Relaxed structures: Ni(111) on N-ended TaN(0001) (tungsten carbide structure)

The metal film is strained to fit the substrate, and the learned potential PET-MAD placed it. DFT then relaxed the substrate's upper half and the film's two nearest planes, with the rest of the film rigid.

The substrate's slab alone (27 N and 27 Ta atoms), relaxed in r2SCAN+rVV10:
54
Lattice="-4.3947 7.6119 0 -8.7895 0 0 0 0 25.6192" pbc="T T F"
Ta -10.25 2.534 5.5
Ta -7.32 2.534 5.5
Ta -4.39 2.534 5.5
Ta -11.715 5.072 5.5
Ta -8.785 5.072 5.5
Ta -5.855 5.072 5.5
Ta -13.18 7.609 5.5
Ta -10.25 7.609 5.5
Ta -7.32 7.609 5.5
N -8.79 1.692 6.962
N -5.86 1.692 6.962
N -2.93 1.692 6.962
N -10.255 4.23 6.962
N -7.325 4.23 6.962
N -4.395 4.23 6.962
N -11.72 6.767 6.962
N -8.79 6.767 6.962
N -5.86 6.767 6.962
Ta -5.86 0 8.377
Ta -2.93 0 8.377
Ta 0 0 8.377
Ta -7.325 2.537 8.377
Ta -4.395 2.537 8.377
Ta -1.465 2.537 8.377
Ta -8.79 5.075 8.377
Ta -5.86 5.075 8.377
Ta -2.93 5.075 8.377
N -8.79 1.692 9.773
N -5.86 1.692 9.773
N -2.93 1.692 9.773
N -10.255 4.229 9.773
N -7.325 4.229 9.773
N -4.395 4.229 9.773
N -11.72 6.766 9.773
N -8.79 6.766 9.773
N -5.86 6.766 9.773
Ta -8.788 0.001 11.346
Ta -5.858 0.001 11.346
Ta -2.929 0.001 11.346
Ta -10.253 2.538 11.346
Ta -7.323 2.538 11.346
Ta -4.393 2.538 11.346
Ta -11.718 5.075 11.346
Ta -8.788 5.075 11.346
Ta -5.858 5.075 11.346
N -8.786 1.691 12.383
N -5.856 1.691 12.383
N -2.926 1.691 12.383
N -10.251 4.228 12.383
N -7.321 4.228 12.383
N -4.391 4.228 12.383
N -11.715 6.766 12.383
N -8.786 6.766 12.383
N -5.856 6.766 12.383

The strained film alone (52 Ni atoms), relaxed in r2SCAN+rVV10:
52
Lattice="-4.3947 7.6119 0 -8.7895 0 0 0 0 25.6192" pbc="T T F"
Ni -7.059 0.329 14.704
Ni -4.693 0.915 14.704
Ni -2.327 1.5 14.704
Ni -8.75 2.086 14.704
Ni -6.383 2.672 14.704
Ni -4.017 3.257 14.704
Ni -10.44 3.843 14.704
Ni -8.074 4.428 14.704
Ni -5.707 5.014 14.704
Ni -3.341 5.599 14.704
Ni -9.764 6.185 14.704
Ni -7.397 6.77 14.704
Ni -5.031 7.356 14.704
Ni -1.99 0.134 16.688
Ni -8.413 0.719 16.688
Ni -6.046 1.305 16.688
Ni -3.68 1.891 16.688
Ni -10.103 2.476 16.688
Ni -7.737 3.062 16.688
Ni -5.37 3.647 16.688
Ni -3.004 4.233 16.688
Ni -9.427 4.818 16.688
Ni -7.061 5.404 16.688
Ni -4.694 5.989 16.688
Ni -11.117 6.575 16.688
Ni -8.751 7.16 16.688
Ni -3.342 0.525 18.674
Ni -0.976 1.11 18.674
Ni -7.399 1.696 18.674
Ni -5.032 2.281 18.674
Ni -2.666 2.867 18.674
Ni -9.089 3.452 18.674
Ni -6.723 4.038 18.674
Ni -4.356 4.623 18.674
Ni -10.779 5.209 18.674
Ni -8.413 5.795 18.674
Ni -6.047 6.38 18.674
Ni -12.47 6.966 18.674
Ni -10.103 7.551 18.674
Ni -7.061 0.33 20.675
Ni -4.694 0.915 20.675
Ni -2.328 1.501 20.675
Ni -8.751 2.086 20.675
Ni -6.385 2.672 20.675
Ni -4.018 3.257 20.675
Ni -10.441 3.843 20.675
Ni -8.075 4.428 20.675
Ni -5.709 5.014 20.675
Ni -3.342 5.599 20.675
Ni -9.765 6.185 20.675
Ni -7.399 6.771 20.675
Ni -5.032 7.356 20.675
